Relaxed structures from a DFT study of the reaction H* + H* → H2(g) (recombinative desorption) at the two atoms of one dimer (Si-H and Si-H) on H-covered Si(001)-2×1, with one Sb atom just under the site

They can include metastable forms and reference structures, such as a clean host or a free molecule. Learned potentials proposed many of the starting structures, and made any amorphous part.

A slab (H48SbSi111, net moment 1 μB), relaxed in r2SCAN+rVV10 with the first 64 atoms held:
160
Lattice="15.3748 0 0 0 15.3748 0 0 0 25" pbc="T T F"
H 1.922 0.789 6
H 5.766 0.789 6
H 9.609 0.789 6
H 13.453 0.789 6
H 1.922 3.055 6
H 5.766 3.055 6
H 9.609 3.055 6
H 13.453 3.055 6
H 1.922 4.633 6
H 5.766 4.633 6
H 9.609 4.633 6
H 13.453 4.633 6
H 1.922 6.899 6
H 5.766 6.899 6
H 9.609 6.899 6
H 13.453 6.899 6
H 1.922 8.476 6
H 5.766 8.476 6
H 9.609 8.476 6
H 13.453 8.476 6
H 1.922 10.742 6
H 5.766 10.742 6
H 9.609 10.742 6
H 13.453 10.742 6
H 1.922 12.32 6
H 5.766 12.32 6
H 9.609 12.32 6
H 13.453 12.32 6
H 1.922 14.586 6
H 5.766 14.586 6
H 9.609 14.586 6
H 13.453 14.586 6
Si 1.922 1.922 6.968
Si 5.766 1.922 6.968
Si 9.609 1.922 6.968
Si 13.453 1.922 6.968
Si 1.922 5.766 6.968
Si 5.766 5.766 6.968
Si 9.609 5.766 6.968
Si 13.453 5.766 6.968
Si 1.922 9.609 6.968
Si 5.766 9.609 6.968
Si 9.609 9.609 6.968
Si 13.453 9.609 6.968
Si 1.922 13.453 6.968
Si 5.766 13.453 6.968
Si 9.609 13.453 6.968
Si 13.453 13.453 6.968
Si 0 1.922 8.327
Si 3.844 1.922 8.327
Si 7.687 1.922 8.327
Si 11.531 1.922 8.327
Si 0 5.766 8.327
Si 3.844 5.766 8.327
Si 7.687 5.766 8.327
Si 11.531 5.766 8.327
Si 0 9.609 8.327
Si 3.844 9.609 8.327
Si 7.687 9.609 8.327
Si 11.531 9.609 8.327
Si 0 13.453 8.327
Si 3.844 13.453 8.327
Si 7.687 13.453 8.327
Si 11.531 13.453 8.327
Si 3.887 0.002 9.686
Si 7.663 0.001 9.688
Si 11.571 -0.001 9.682
Si 3.861 3.837 9.674
Si 7.658 3.848 9.688
Si 11.55 3.848 9.695
Si 15.334 3.842 9.68
Si 3.862 7.694 9.676
Si 7.658 7.683 9.688
Si 11.551 7.683 9.695
Si 15.334 7.689 9.68
Si 3.889 11.53 9.686
Si 7.664 11.53 9.688
Si 11.572 11.532 9.681
Si 15.355 11.533 9.678
Si 15.354 15.373 9.677
Si 1.931 -0.001 10.956
Si 9.621 0.001 10.961
Si 1.911 3.839 10.954
Si 9.598 3.852 10.995
Si 1.911 7.692 10.954
Si 9.598 7.681 10.994
Si 1.933 11.532 10.956
Si 9.622 11.531 10.961
Si 5.776 0.003 11.134
Si 5.75 3.821 11.096
Si 13.448 3.845 11.124
Si 5.751 7.708 11.097
Si 13.449 7.687 11.124
Si 5.778 11.528 11.134
Si 13.47 11.539 11.111
Si 13.468 15.367 11.111
Si 1.932 1.92 12.272
Si 9.636 1.918 12.285
Si 1.872 5.765 12.259
Si 9.627 5.767 12.343
Si 1.934 9.611 12.272
Si 9.637 9.614 12.285
Si 1.934 13.453 12.273
Si 9.625 13.453 12.276
Si 5.606 5.763 12.402
Si 5.782 1.928 12.542
Si 13.476 1.91 12.505
Si 13.438 5.766 12.525
Si 5.783 9.602 12.544
Si 13.477 9.623 12.504
Si 5.778 13.452 12.531
Si 13.468 13.454 12.517
Si 3.671 5.765 13.743
Si 0.118 1.916 13.76
Si 3.742 1.923 13.77
Si 7.833 1.881 13.779
Si 11.466 1.902 13.757
Si 0.083 5.765 13.77
Si 11.446 5.767 13.828
Si 0.119 9.615 13.759
Si 3.743 9.609 13.771
Si 11.467 9.632 13.757
Si 7.835 9.651 13.781
Si 0.12 13.453 13.763
Si 3.746 13.453 13.768
Si 7.811 13.453 13.766
Si 11.445 13.454 13.762
Sb 7.663 5.768 14.072
Si 3.134 -0.001 14.987
Si 0.705 3.841 14.982
Si 3.113 3.844 14.978
Si 10.939 3.79 15.029
Si 0.706 7.69 14.981
Si 3.114 7.687 14.978
Si 10.944 7.744 15.031
Si 0.726 11.532 14.984
Si 3.134 11.532 14.988
Si 10.84 11.538 14.984
Si 8.436 11.557 14.989
Si 0.726 15.373 14.985
Si 8.436 15.35 14.988
Si 10.84 15.37 14.984
Si 8.588 3.586 15.176
Si 8.594 7.948 15.178
H 0.189 -0.001 16.378
H 3.668 0.002 16.382
H 0.171 3.833 16.376
H 11.54 3.783 16.396
H 3.658 3.873 16.368
H 0.172 7.697 16.376
H 3.659 7.657 16.369
H 11.549 7.75 16.396
H 0.188 11.53 16.377
H 3.668 11.531 16.382
H 7.894 11.542 16.38
H 11.381 11.535 16.376
H 7.896 15.365 16.38
H 11.381 15.373 16.376
H 8.054 3.573 16.567
H 8.061 7.966 16.57
